Relaxed crystal structures

Cu6Fe2SnS8 (P-4m2), relaxed in PBE:
{"group": "P-4m2", "cell": {"a": 7.644, "c": 5.284}, "sites": [["Cu", "2g", 0, 0.5, 0.5025], ["Cu", "4h", 0.2488, 0.2488, 0], ["Fe", "1a", 0, 0, 0], ["Fe", "1d", 0, 0, 0.5], ["Sn", "1c", 0.5, 0.5, 0.5], ["S", "4j", 0.2389, 0, 0.255], ["S", "4k", 0.2345, 0.5, 0.2386]]}

Cu3FeS8 (R-3), relaxed in PBE:
{"group": "R-3", "cell": {"a": 8.037, "c": 9.972}, "sites": [["Fe", "3a", 0, 0, 0], ["Cu", "9e", 0.5, 0, 0], ["S", "6c", 0, 0, 0.398], ["S", "18f", 0.2244, 0.9721, 0.8739]]}

Cu3FeS4 (P3m1), relaxed in PBE:
{"group": "P3m1", "cell": {"a": 3.781, "c": 11.192}, "sites": [["S", "1a", 0, 0, 0.0933], ["S", "1a", 0, 0, 0.9027], ["Cu", "1b", "1/3", "2/3", 0.1518], ["Cu", "1c", "2/3", "1/3", 0.8434], ["S", "1b", "1/3", "2/3", 0.3601], ["S", "1c", "2/3", "1/3", 0.6365], ["Fe", "1c", "2/3", "1/3", 0.4293], ["Cu", "1b", "1/3", "2/3", 0.578]]}

FeS16 (P-4), relaxed in PBE:
{"group": "P-4", "cell": {"a": 12.593, "c": 6.2}, "sites": [["Fe", "1a", 0, 0, 0], ["S", "4h", 0.1139, 1.0512, 0.2329], ["S", "4h", 0.2376, 0.1125, 0.0519], ["S", "4h", 0.3341, 0.9892, 0.9527], ["S", "4h", 0.4369, 0.9475, 0.2006]]}

Cu4FeS12 (P2/m), relaxed in PBE:
{"group": "P2/m", "cell": {"a": 5.677, "b": 10.907, "c": 4.659, "beta": 89.94}, "sites": [["Fe", "1a", 0, 0, 0], ["Cu", "2i", 0, 0.3342, 0], ["Cu", "2l", 0.5, 0.1648, 0.5], ["S", "2m", 0.3769, 0, 0.1684], ["S", "4o", 0.3926, 0.3271, 0.1719], ["S", "4o", 0.1004, 0.1534, 0.6892], ["S", "2n", 0.1044, 0.5, 0.6723]]}

Cu5FeS12 (P2/m), no spin, relaxed in PBE:
{"group": "P2/m", "cell": {"a": 5.661, "b": 11.016, "c": 4.688, "beta": 89.83}, "sites": [["Fe", "1a", 0, 0, 0], ["Cu", "2i", 0, 0.3326, 0], ["Cu", "2l", 0.5, 0.1601, 0.5], ["Cu", "1h", 0.5, 0.5, 0.5], ["S", "2m", 0.3756, 0, 0.1671], ["S", "4o", 0.3921, 0.3307, 0.1752], ["S", "4o", 0.1005, 0.1519, 0.6886], ["S", "2n", 0.1078, 0.5, 0.6744]]}

NiFeS15 (P1), relaxed in PBE:
{"group": "P1", "cell": {"a": 5.398, "b": 5.464, "c": 17.868, "alpha": 79.85, "beta": 88.95, "gamma": 90.74}, "sites": [["Fe", "1a", 0, 0, 0], ["Ni", "1a", 0.4988, 0.498, 0.0033], ["S", "1a", 0.3858, 0.1446, 0.9722], ["S", "1a", 0.6075, 0.8568, 0.0315], ["S", "1a", 0.8771, 0.3637, 0.0333], ["S", "1a", 0.1256, 0.6314, 0.9697], ["S", "1a", 0.0922, 0.8386, 0.1214], ["S", "1a", 1.1924, 0.1323, 0.1738], ["S", "1a", 0.3827, -0.0361, 0.2678], ["S", "1a", 0.1274, 0.8214, 0.3534], ["S", "1a", 1.0077, 0.1036, 0.408], ["S", "1a", 0.2645, 0.1607, 0.4883], ["S", "1a", 0.2014, 0.8998, 0.5861], ["S", "1a", 0.9132, 0.0205, 0.6479], ["S", "1a", 0.0485, 0.2928, 0.7049], ["S", "1a", 0.1891, 1.1337, 0.8084], ["S", "1a", 0.8807, 0.1158, 0.8804]]}

Cu4FeS10 (C2/m), relaxed in PBE:
{"group": "C2/m", "cell": {"a": 23.987, "b": 3.605, "c": 5.698, "beta": 99.5}, "sites": [["Fe", "2a", 0, 0, 0], ["Cu", "4i", 0.5964, 0, 0.569], ["Cu", "4i", 0.194, 0, 0.1381], ["S", "4i", 0.0331, 0, 0.6473], ["S", "4i", 0.5578, 0, 0.138], ["S", "4i", 0.6308, 0, 0.9825], ["S", "4i", 0.165, 0, 0.5051], ["S", "4i", 0.2324, 0, 0.7748]]}

Cu3FeS8 (P2/m), relaxed in PBE:
{"group": "P2/m", "cell": {"a": 5.61, "b": 7.344, "c": 4.66, "beta": 89.71}, "sites": [["Fe", "1a", 0, 0, 0], ["Cu", "1b", 0, 0.5, 0], ["Cu", "2l", 0.5, 0.243, 0.5], ["S", "2m", 0.3757, 0, 0.1683], ["S", "2n", 0.391, 0.5, 0.1772], ["S", "4o", 0.1011, 0.2287, 0.6888]]}

Cu2FeS4 (P-42m), relaxed in PBE:
{"group": "P-42m", "cell": {"a": 5.355, "c": 5.594}, "sites": [["Fe", "1a", 0, 0, 0], ["Cu", "2e", 0.5, 0, 0], ["S", "4n", 0.2268, 0.2268, 0.2222]]}
